Relaxed crystal structures

CaScNTe (P4/nmm), relaxed in HSE06:
{"group": "P4/nmm", "origin": 2, "cell": {"a": 4.231, "c": 9.829}, "sites": [["Ca", "2c", 0.25, 0.25, 0.3002], ["Sc", "2c", 0.25, 0.25, 0.9492], ["N", "2a", 0.75, 0.25, 0], ["Te", "2c", 0.25, 0.25, 0.646]]}

SrZrN2 (P4/nmm), relaxed in HSE06:
{"group": "P4/nmm", "origin": 2, "cell": {"a": 4.04, "c": 8.273}, "sites": [["Sr", "2c", 0.25, 0.25, 0.3588], ["Zr", "2c", 0.25, 0.25, 0.905], ["N", "2a", 0.75, 0.25, 0], ["N", "2c", 0.25, 0.25, 0.6634]]}
